Relaxed point defects in Hf6Al2N (Fm-3m)

Each is one defect in a periodic cell, named by the atoms that it adds and removes. Nearby atoms may have rearranged, and its site needn't be the most stable one. Unless it was free, the lattice is the bulk crystal's, which may come from another functional.

Sn in place of one Hf atom (Al12Hf35N6Sn), relaxed in r2SCAN:
54
Lattice="8.7396 4.3698 -4.3698 4.3698 -8.7396 -4.3698 -8.7396 4.3698 -4.3698" pbc="T T T"
Hf 4.492 0.003 -10.928
Al 2.172 2.163 -10.943
Hf 8.67 -2.209 -8.75
Hf 4.392 -2.133 -8.759
Hf 2.262 -0.01 -8.788
Hf 4.392 2.139 -8.76
Hf 2.151 4.262 -8.758
Hf -0.032 -2.2 -8.738
N 0.027 -0.008 -8.734
Hf -2.227 0.1 -8.73
Hf -0.014 2.216 -8.736
Hf 0.123 6.558 -8.742
Hf 6.521 0.019 -8.631
Hf -0.044 -4.365 -6.566
Hf 8.676 -4.383 -6.586
Al 2.187 -2.206 -6.579
Hf -4.368 -0.017 -6.609
Hf 4.356 -0.004 -6.586
Al 2.173 2.17 -6.573
Hf 0.022 4.389 -6.607
Al -2.2 6.555 -6.555
Hf 4.409 -4.385 -6.508
Al 6.543 -2.166 -6.54
Al -2.177 -2.117 -6.476
Hf -0.04 -0.007 -6.517
Hf 8.762 0.021 -6.509
Al -2.183 2.209 -6.534
Al 6.542 2.204 -6.533
Hf -4.402 4.368 -6.54
Hf 4.301 4.381 -6.53
Al 2.179 6.509 -6.509
Hf 2.143 -0.009 -4.469
Hf 4.507 -6.567 -4.367
Hf 2.258 -4.455 -4.413
N 0.027 -4.352 -4.37
Hf 4.33 -2.222 -4.363
Hf 0.002 -2.131 -4.353
N -4.343 0 -4.388
N 4.397 -0.005 -4.361
Hf 6.631 0.048 -4.359
Hf 0.039 2.138 -4.355
Hf -4.414 2.196 -4.375
Hf 4.307 2.216 -4.356
Sn -6.379 4.37 -4.37
Hf -2.242 4.364 -4.364
N -0.017 4.37 -4.37
Hf 2.213 4.372 -4.372
Hf 6.366 4.381 -4.381
N 8.442 4.364 -4.364
Hf -2.112 0.043 -4.284
Al 2.193 -2.263 -2.253
Hf 0.137 -0.003 -2.173
Al -2.197 2.185 -2.185
Al 2.183 2.234 -2.234

Sn in place of one Al atom (Al11Hf36N6Sn), relaxed in r2SCAN:
54
Lattice="8.7396 4.3698 -4.3698 4.3698 -8.7396 -4.3698 -8.7396 4.3698 -4.3698" pbc="T T T"
Al 6.558 -2.182 -10.922
Hf 4.346 -0.026 -10.874
Al 2.193 2.188 -10.923
Hf 0.029 -2.234 -8.764
Hf -2.228 0.033 -8.768
N -4.358 -4.361 -8.73
N 4.376 -4.367 -8.739
Hf 6.607 -4.362 -8.733
Hf 8.748 -2.228 -8.734
Hf 4.361 -2.141 -8.733
N -0.002 -0.004 -8.732
Hf 2.228 0 -8.735
Hf 6.509 -0.029 -8.708
Hf 4.347 2.139 -8.71
Hf 0.013 2.233 -8.744
Hf 2.145 4.377 -8.735
Hf -0.002 6.512 -8.74
Al 2.191 -6.551 -6.554
Al 6.564 -6.548 -6.551
Hf 0.026 -4.395 -6.604
Hf 8.753 -4.361 -6.599
Sn -2.181 -2.183 -6.552
Al 2.183 -2.182 -6.553
Al 6.557 -2.182 -6.553
Hf -4.389 0.028 -6.605
Hf 4.362 -0.003 -6.594
Al -2.175 2.185 -6.557
Al 6.558 2.186 -6.553
Hf 0.007 4.371 -6.6
Al -2.18 6.552 -6.555
Hf 4.365 -4.359 -6.51
Hf 0.029 0.029 -6.502
Hf 8.748 -0.001 -6.509
Al 2.19 2.19 -6.548
Hf -4.352 4.366 -6.512
Hf 4.368 4.373 -6.508
Hf 4.351 -6.5 -4.393
N -0.004 -4.361 -4.375
Hf 2.228 -4.364 -4.373
Hf 4.364 -2.225 -4.377
N -4.359 -0.005 -4.375
Hf 2.147 0.01 -4.358
N 4.377 0.005 -4.368
Hf 6.607 -0.002 -4.374
Hf 0.018 2.147 -4.361
Hf -4.361 2.226 -4.375
Hf 4.377 2.235 -4.366
Hf -6.499 4.345 -4.395
Hf -2.223 4.362 -4.375
Hf 6.516 4.37 -4.373
Hf 0.026 -2.132 -4.341
Hf -2.13 0.03 -4.34
Al 2.19 -2.181 -2.185
Hf 0.009 0.008 -2.222

Sn in place of one N atom (Al12Hf36N5Sn), relaxed in r2SCAN:
54
Lattice="8.7396 4.3698 -4.3698 4.3698 -8.7396 -4.3698 -8.7396 4.3698 -4.3698" pbc="T T T"
Sn 4.358 -0.181 -12.919
Al 2.238 -2.125 -10.98
Al 6.484 -2.122 -10.982
Al 2.234 2.141 -10.937
Hf 4.388 0.151 -10.407
Hf -1.84 -4.24 -8.867
Hf 0.018 6.046 -8.889
Hf 0.107 -2.163 -8.765
Hf 8.616 -2.191 -8.797
Hf 2.189 4.232 -8.756
Hf 2.115 -4.377 -8.728
N 4.359 -4.36 -8.747
Hf 6.604 -4.389 -8.715
Hf 4.342 -2.171 -8.692
N -0.005 0.028 -8.715
Hf -2.201 0.052 -8.74
Hf -0.015 2.231 -8.657
Hf 6.56 0.022 -8.594
Hf 2.186 0.08 -8.602
Hf 4.437 2.209 -8.515
Al 2.169 -6.523 -6.582
Al 6.605 -6.518 -6.587
Hf 0.006 -4.333 -6.598
Hf 8.735 -4.329 -6.585
Al 6.546 -2.223 -6.561
Hf 8.808 -0.221 -6.574
Hf 4.354 -0.078 -6.597
Hf -4.361 -0.028 -6.587
Hf -0.029 4.329 -6.565
Hf -4.261 4.399 -6.573
Hf 4.374 -4.3 -6.549
Al -2.175 -2.177 -6.545
Al 2.164 -2.192 -6.541
Hf -0.019 -0.009 -6.464
Al -2.204 2.175 -6.544
Al 2.174 2.195 -6.512
Al 6.602 2.202 -6.508
Hf 4.243 4.433 -6.545
Hf 4.421 -6.305 -4.483
Hf 6.195 4.494 -4.493
Hf 2.225 -4.376 -4.383
N 0.02 -4.349 -4.399
Hf 4.351 -2.271 -4.357
Hf 6.557 -0.131 -4.446
N -4.35 0.034 -4.387
Hf -2.145 0.017 -4.359
Hf 2.169 0.003 -4.418
N 4.365 -0.021 -4.395
Hf -4.363 2.233 -4.403
Hf 0.004 2.183 -4.433
Hf 4.364 2.219 -4.408
Hf 0.007 -2.149 -4.337
Hf 0.051 0.114 -2.428
Al 2.197 -2.191 -2.19
